Relaxed point defects in Zr2Ti2N3 (C2/m)

Each is one defect in a periodic cell, named by the atoms that it adds and removes. Nearby atoms may have rearranged, and its site needn't be the most stable one. Unless it was free, the lattice is the bulk crystal's, which may come from another functional.

O in place of one N atom (N26OTi18Zr18), relaxed in r2SCAN:
63
Lattice="0 -9.4718 0 -6.8346 4.7359 5.0988 -9.2275 0 -5.099" pbc="T T T"
N -6.926 -7.894 -3.816
N -6.915 -4.736 -3.804
N -6.926 -1.578 -3.816
Ti -8.209 -6.32 -3.306
Ti -8.209 -3.152 -3.306
Ti -8.192 0 -3.268
Ti -6.37 -7.892 -1.795
Ti -11.728 -6.313 -1.788
Ti -6.377 -4.736 -1.794
Ti -11.728 -3.159 -1.788
Ti -6.37 -1.579 -1.795
Ti -11.74 0 -1.789
N -7.671 -6.316 -1.294
N -13.029 -4.736 -1.294
N -7.671 -3.156 -1.294
N -13.027 -1.583 -1.291
N -7.676 0 -1.298
N -13.027 1.583 -1.291
Zr -3.884 -6.317 -0.807
Zr -9.241 -4.736 -0.783
Zr -3.884 -3.155 -0.807
Zr -14.576 -3.134 -0.828
Zr -9.247 -1.582 -0.792
Zr -14.602 0 -0.791
Zr -3.88 0 -0.798
Zr -9.247 1.582 -0.792
Zr -14.576 3.134 -0.828
N -5.351 -7.892 -0.001
N 0 -6.331 0
N -5.349 -4.736 -0.003
N -10.711 -3.156 0.001
N 0 -3.14 0
N -5.351 -1.58 -0.001
N -10.713 0 0.003
O 0 0 0
N -10.711 3.156 0.001
Zr -1.486 -7.87 0.828
Zr -6.815 -6.318 0.791
Zr -12.182 -4.736 0.798
Zr -1.46 -4.736 0.791
Zr -6.815 -3.154 0.791
Zr -12.178 -1.581 0.807
Zr -1.486 -1.602 0.828
Zr -6.822 0 0.783
Zr -12.178 1.581 0.807
N -3.035 -6.319 1.291
N -8.386 -4.736 1.298
N -3.035 -3.153 1.291
N -8.391 -1.58 1.294
N -3.033 0 1.294
N -8.391 1.58 1.294
Ti -4.322 -4.736 1.789
Ti -9.692 -3.156 1.795
Ti -4.334 -1.577 1.788
Ti -9.685 0 1.794
Ti -4.334 1.577 1.788
Ti -9.692 3.156 1.795
Ti -7.87 -4.736 3.268
Ti -7.853 -1.584 3.305
Ti -7.853 1.584 3.305
N -9.136 -3.158 3.815
N -9.147 0 3.804
N -9.136 3.158 3.815

One interstitial H atom (HN18Ti12Zr12), relaxed in r2SCAN with the lattice free:
43
Lattice="6.8597 4.7323 -5.1111 2.9861 0 -10.2034 -6.8597 4.7323 5.1111" pbc="T T T"
Ti 7.317 4.728 -12.022
N 6.018 3.151 -11.52
N 6.018 6.305 -11.52
Zr 4.432 1.573 -11.023
Zr 4.436 4.728 -11.032
Zr 4.432 7.882 -11.023
N 8.332 4.728 -10.224
N 5.283 4.728 -8.934
Ti 3.993 3.135 -8.431
Ti 3.993 6.32 -8.431
Ti 0.449 3.149 -6.908
Ti 5.804 4.728 -6.917
Ti 0.449 6.307 -6.908
N 4.508 3.164 -6.415
N -0.845 4.728 -6.407
N 4.508 6.291 -6.415
Zr 2.934 1.577 -5.919
Zr 2.939 4.728 -5.93
Zr 2.934 7.878 -5.919
N 1.474 3.151 -5.117
N 6.831 4.728 -5.141
N 1.474 6.304 -5.117
Zr 0 1.573 -4.325
Zr 0.008 4.728 -4.314
Zr 0 7.882 -4.325
N -1.58 3.158 -3.824
N 3.796 4.728 -3.836
N -1.58 6.298 -3.824
Ti 2.507 3.155 -3.329
Ti -2.904 4.728 -3.326
Ti 2.507 6.3 -3.329
H -0.018 4.728 -2.245
Ti -1.06 3.16 -1.807
Ti -1.06 6.295 -1.807
N -2.353 4.728 -1.302
N -0.024 3.153 -0.014
N -0.024 6.303 -0.014
Zr -1.489 1.576 0.782
Zr -1.494 4.728 0.798
Zr -1.489 7.879 0.782
N -3.066 3.152 1.28
N -3.066 6.303 1.28
Ti -4.36 4.728 1.78
